Relaxed structures: R-3c Al2O3(11-23) on R-3m RbNdO2(10-14)

2 cells of Al2O3(11-23) on 3 of RbNdO2(10-14), with [3-2-1-1] along [3-2-1-1]; the film is strained by +4.1% and +0.1% in the plane and −1.1% along its normal. The learned potential PET-MAD placed the film on the substrate, for up to three pairs of terminations. DFT then relaxed up to 6 Å on each side of the interface, with the rest of the substrate held and the rest of the film rigid, and the same atoms of each slab alone.

The interface (64 Al, 21 Nd, 138 O and 21 Rb atoms), relaxed in r2SCAN+rVV10:
244
Lattice="3.6339 7.7528 0 -7.2678 7.7528 0 0 0 48" pbc="T T F"
Rb -3.629 5.157 7.159
Rb 0.005 5.157 7.159
Rb -3.629 12.909 7.159
O -5.453 7.481 7.385
O -1.819 7.481 7.385
O 1.815 7.481 7.385
Nd -0.003 1.206 7.509
Nd -3.636 8.959 7.509
Nd -0.002 8.959 7.509
O -1.818 2.878 7.701
O -5.452 10.631 7.701
O -1.818 10.631 7.701
O 0.001 1.465 9.857
O -3.633 9.218 9.857
O 0.001 9.218 9.857
Nd -1.82 3.103 10.086
Rb -5.447 6.902 10.141
Rb -1.813 6.902 10.141
Rb 1.821 6.902 10.141
Nd -5.454 10.856 10.086
Nd -1.82 10.856 10.086
O -3.634 4.665 10.367
O 0 4.665 10.367
O -3.634 12.418 10.367
O -1.817 3.244 12.608
O -5.451 10.997 12.608
O -1.817 10.997 12.608
Rb 0 0.94 12.844
Nd -3.634 4.816 12.844
Nd 0 4.816 12.844
Rb -3.634 8.693 12.844
Rb 0 8.693 12.844
Nd -3.634 12.569 12.844
O -5.451 6.388 13.08
O -1.817 6.388 13.08
O 1.817 6.388 13.08
O -3.634 4.948 15.254
O 0 4.948 15.254
O -3.634 12.701 15.254
Rb -1.817 2.643 15.49
Nd -5.451 6.519 15.49
Nd -1.817 6.519 15.49
Nd 1.817 6.52 15.49
Rb -5.451 10.396 15.49
Rb -1.817 10.396 15.49
O 0 0.338 15.726
O -3.634 8.091 15.726
O 0 8.091 15.726
O -5.451 6.651 17.901
O -1.817 6.651 17.901
O 1.817 6.651 17.901
Nd 0 0.47 18.137
Rb -3.634 4.346 18.137
Rb 0 4.346 18.137
Nd -3.634 8.223 18.137
Nd 0 8.223 18.137
Rb -3.634 12.099 18.137
O -1.817 2.042 18.372
O -5.451 9.794 18.372
O -1.817 9.794 18.372
O -0.003 0.607 20.545
Rb 1.748 6.014 20.643
O -3.624 8.385 20.552
O -0.001 8.383 20.561
Nd -1.788 2.165 20.798
Nd -5.481 9.93 20.842
Nd -1.821 9.95 20.779
Rb -5.396 6.13 20.899
Rb -1.809 6.026 20.984
O -3.643 11.555 21.015
O -0.078 3.697 21.174
O 0.105 11.489 21.223
O -1.88 10.196 23.051
O 1.801 5.423 23.161
O -5.397 10.099 23.182
Nd -3.72 11.699 23.314
Rb -0.11 7.806 23.435
Rb 3.498 7.663 23.463
Nd -0.041 11.545 23.601
O -1.749 2.16 23.672
Nd 0.197 4.011 23.734
Rb -3.415 7.904 23.673
O -1.699 13.266 23.782
O -1.873 5.363 23.958
Al -1.641 2.131 25.446
Al -5.258 6.015 25.462
O -6.09 7.556 25.826
O -2.569 3.604 25.854
O -0.016 5.168 25.924
Al -1.898 5.472 25.894
O -1.328 7.314 26.018
O -3.694 9.097 26.01
O -1.479 10.209 26.038
O -4.973 11.2 25.989
O -0.021 2.212 26.128
O 2.167 6.315 26.056
O -3.673 6.069 26.168
Al -5.494 9.305 26.237
Al 0.439 6.939 26.27
O 0.988 8.704 26.268
Al -3.193 10.842 26.307
O -2.683 12.638 26.329
Al 1.554 4.781 27.015
Al -2.098 8.622 26.991
Al -0.073 10.577 27.097
Al -3.675 14.449 27.062
O -1.967 5.412 28.009
Al -3.75 6.181 28.03
O 0.558 6.777 28.018
O -3.085 10.69 28.046
Al -0.18 2.329 28.057
O 3.05 8.144 28.065
O -5.606 9.316 28.057
O -0.604 12.009 28.092
O -2.046 2.615 28.243
O -5.67 6.514 28.247
O -0.646 9.18 28.238
Al 1.199 8.46 28.314
Al -2.436 12.372 28.337
O -4.283 13.075 28.262
O 0.472 4.037 28.366
O -3.163 7.923 28.374
Al -0.489 5.779 29.074
Al -4.09 9.659 29.108
Al -2.675 4.11 29.284
Al -6.311 7.97 29.296
O 0.027 1.951 29.936
O -3.598 5.827 29.935
O -1.135 7.238 30.114
O 1.099 8.449 30.128
Al -0.771 9.21 30.109
O -4.77 11.109 30.123
O -2.539 12.334 30.143
Al -4.414 13.089 30.117
Al 0.671 3.666 30.32
O -1.189 4.458 30.332
O 1.041 5.644 30.336
Al -2.963 7.542 30.32
O -4.823 8.334 30.332
O -2.593 9.521 30.336
O -0.117 10.939 30.499
O -3.751 14.816 30.499
Al 2.603 8.777 31.145
Al -1.031 12.653 31.145
Al 0.388 7.096 31.348
Al -3.246 10.972 31.348
O -0.526 8.81 31.994
O -4.16 12.686 31.994
O -1.685 2.476 32.157
O 0.545 3.662 32.161
Al -1.313 4.454 32.173
O -5.318 6.353 32.157
O -3.089 7.538 32.161
Al -4.947 8.33 32.173
O -3.155 4.756 32.393
O 1.883 7.446 32.389
O -6.789 8.633 32.393
Al 0.108 10.531 32.377
O -1.751 11.323 32.389
Al -3.526 14.407 32.377
O -0.68 6.175 32.557
O -4.314 10.051 32.557
Al -1.594 7.889 33.202
Al -5.228 11.765 33.202
Al -0.174 2.331 33.405
Al -3.808 6.208 33.405
O -1.089 4.045 34.051
O -4.723 7.922 34.051
O 1.387 5.465 34.214
Al 1.758 7.442 34.23
O -2.247 9.341 34.214
O -0.017 10.526 34.218
Al -1.876 11.319 34.23
O -3.651 14.403 34.218
Al -0.454 5.767 34.434
O -2.314 6.558 34.447
Al -4.088 9.643 34.434
O -5.948 10.435 34.447
O -0.084 7.745 34.45
O -3.718 11.621 34.45
O -1.242 1.411 34.614
O -4.876 5.287 34.614
Al -2.157 3.124 35.259
Al -5.79 7.001 35.259
Al -0.737 9.196 35.463
Al -4.371 13.073 35.463
O 1.982 7.034 36.108
O -1.652 10.91 36.108
Al 1.196 2.678 36.287
O -2.81 4.577 36.271
O -0.58 5.762 36.275
Al -2.438 6.554 36.287
O -6.444 8.453 36.271
O -4.214 9.638 36.275
O -0.647 2.981 36.507
O -4.28 6.857 36.507
Al 2.617 8.755 36.492
O 0.757 9.547 36.504
Al -1.017 12.632 36.492
O -2.877 13.423 36.504
O 1.834 4.381 36.632
O -1.8 8.257 36.632
Al 0.886 6.222 37.352
Al -2.748 10.098 37.352
Al -1.317 4.445 37.523
Al -4.951 8.321 37.523
O -2.235 6.188 38.262
O 2.447 8.681 38.319
Al 0.783 9.518 38.326
O -5.869 10.064 38.262
O -1.186 12.558 38.319
Al -2.851 13.394 38.326
Al -1.665 7.951 38.427
Al -5.298 11.827 38.427
O 0.23 4.859 38.527
O 2.528 5.985 38.501
O 0.162 7.617 38.468
O -3.404 8.735 38.527
O -1.106 9.862 38.501
O -3.472 11.494 38.468
O -2.197 3.417 38.666
O -5.831 7.293 38.666
Al 2.346 7.387 39.603
Al -1.288 11.263 39.603
Al 0.694 1.801 39.939
Al -2.94 5.677 39.939
O 1.922 4.099 40.306
O -1.712 7.975 40.306
Al 0.257 4.844 40.387
Al -3.377 8.72 40.387
O 0.914 9.327 40.358
O -2.719 13.203 40.358
Al -2.035 3.303 40.456
Al -5.669 7.179 40.456
Al -0.032 7.891 40.472
Al -3.666 11.768 40.472
O -0.026 0.236 40.638
O -3.66 4.112 40.638
O -0.288 3.043 40.675
O -1.447 5.149 40.747
O 1.022 6.554 40.728
O -3.922 6.919 40.675
O -5.081 9.025 40.747
O -2.612 10.431 40.728

The strained slab of R-3c Al2O3(11-23) alone (64 Al and 96 O atoms), relaxed in r2SCAN+rVV10:
160
Lattice="3.6339 7.7528 0 -7.2678 7.7528 0 0 0 28" pbc="T T F"
O -2.792 3.696 6.58
O -0.32 5.099 6.575
O -1.478 7.211 6.637
O -6.426 7.572 6.58
O -3.955 8.975 6.573
O -5.112 11.088 6.639
O 1.89 6.146 6.668
O -1.744 10.021 6.668
Al -1.738 2.364 6.847
Al -5.371 6.24 6.846
Al -2.027 5.406 6.918
Al 0.266 6.948 6.853
Al -5.662 9.283 6.918
Al -3.368 10.825 6.853
O -0.058 2.272 6.999
O -3.692 6.15 7
O 0.948 8.681 6.955
O -2.685 12.557 6.955
Al 1.179 4.581 7.374
Al -2.457 8.456 7.372
Al 3.153 6.741 7.701
Al -0.482 10.617 7.702
O 0.425 6.832 8.648
O -3.209 10.709 8.648
O -1.934 2.628 8.833
O -2.003 5.386 8.78
O -5.568 6.505 8.833
O 2.968 8.138 8.807
O -5.636 9.262 8.78
O -0.667 12.015 8.807
Al -0.104 2.296 8.874
Al -3.739 6.173 8.874
O 0.464 4.06 9.044
O -3.17 7.937 9.043
Al 1.083 8.485 8.986
O -0.589 9.316 8.982
Al -2.551 12.362 8.986
O -4.224 13.192 8.981
Al -0.462 5.802 9.784
Al -4.096 9.679 9.784
Al -2.659 4.025 9.954
Al -6.292 7.901 9.954
O 0.028 1.989 10.67
O -3.606 5.866 10.67
O -1.139 7.26 10.81
O 1.098 8.476 10.82
Al -0.779 9.243 10.796
O -4.773 11.137 10.81
O -2.536 12.353 10.819
Al -4.413 13.119 10.796
Al 0.673 3.693 11.015
O -1.187 4.484 11.027
O 1.043 5.671 11.03
Al -2.961 7.569 11.015
O -4.821 8.361 11.027
O -2.591 9.548 11.03
O -0.115 10.966 11.194
O -3.749 14.843 11.194
Al 2.605 8.804 11.839
Al -1.029 12.68 11.839
Al 0.39 7.123 12.043
Al -3.244 10.999 12.043
O -0.524 8.837 12.688
O -4.158 12.713 12.688
O -1.683 2.503 12.851
O 0.547 3.688 12.856
Al -1.311 4.481 12.868
O -5.316 6.38 12.851
O -3.086 7.565 12.856
Al -4.945 8.357 12.868
O -3.153 4.783 13.088
O 1.885 7.473 13.084
O -6.787 8.66 13.088
Al 0.11 10.558 13.072
O -1.749 11.349 13.084
Al -3.524 14.434 13.072
O -0.678 6.202 13.251
O -4.311 10.078 13.251
Al -1.592 7.916 13.897
Al -5.226 11.792 13.897
Al -0.172 2.358 14.1
Al -3.806 6.234 14.1
O -1.087 4.072 14.746
O -4.721 7.949 14.746
O 1.389 5.492 14.909
Al 1.76 7.469 14.925
O -2.245 9.368 14.909
O -0.015 10.553 14.913
Al -1.873 11.346 14.925
O -3.649 14.43 14.913
Al -0.452 5.793 15.129
O -2.312 6.585 15.141
O -0.082 7.772 15.145
Al -4.086 9.67 15.129
O -5.946 10.462 15.141
O -3.716 11.648 15.145
O -1.24 1.437 15.309
O -4.874 5.314 15.309
Al -2.154 3.151 15.954
Al -5.788 7.028 15.954
Al -0.735 9.223 16.157
Al -4.369 13.1 16.157
O 1.984 7.061 16.803
O -1.649 10.937 16.803
Al 1.198 2.705 16.982
O -2.808 4.604 16.966
O -0.578 5.789 16.97
Al -2.436 6.581 16.982
O -6.442 8.48 16.966
O -4.212 9.665 16.97
O -0.645 3.007 17.202
O -4.278 6.884 17.202
Al 2.619 8.782 17.186
O 0.759 9.573 17.198
Al -1.015 12.658 17.186
O -2.874 13.45 17.198
O 1.836 4.408 17.326
O -1.798 8.284 17.326
Al 0.888 6.249 18.047
Al -2.746 10.125 18.047
Al -1.315 4.472 18.217
Al -4.949 8.348 18.217
O -2.233 6.215 18.956
O 2.45 8.708 19.013
Al 0.785 9.544 19.021
O -5.867 10.091 18.956
O -1.184 12.584 19.013
Al -2.849 13.421 19.021
Al -1.662 7.978 19.121
Al -5.296 11.854 19.121
O 0.232 4.886 19.221
O 2.53 6.012 19.196
O 0.164 7.644 19.163
O -3.402 8.762 19.221
O -1.104 9.889 19.196
O -3.47 11.521 19.163
O -2.195 3.444 19.36
O -5.829 7.32 19.36
Al 2.348 7.414 20.298
Al -1.286 11.29 20.298
Al 0.696 1.828 20.634
Al -2.938 5.704 20.634
O 1.924 4.126 21.001
O -1.71 8.002 21.001
Al 0.259 4.871 21.081
Al -3.375 8.747 21.081
O 0.917 9.354 21.053
O -2.717 13.23 21.053
Al -2.033 3.33 21.151
Al -5.667 7.206 21.151
Al -0.03 7.918 21.167
Al -3.664 11.795 21.167
O -0.024 0.263 21.333
O -3.658 4.139 21.333
O -0.286 3.07 21.369
O -1.445 5.176 21.441
O 1.024 6.581 21.422
O -3.92 6.946 21.369
O -5.079 9.052 21.441
O -2.609 10.458 21.422
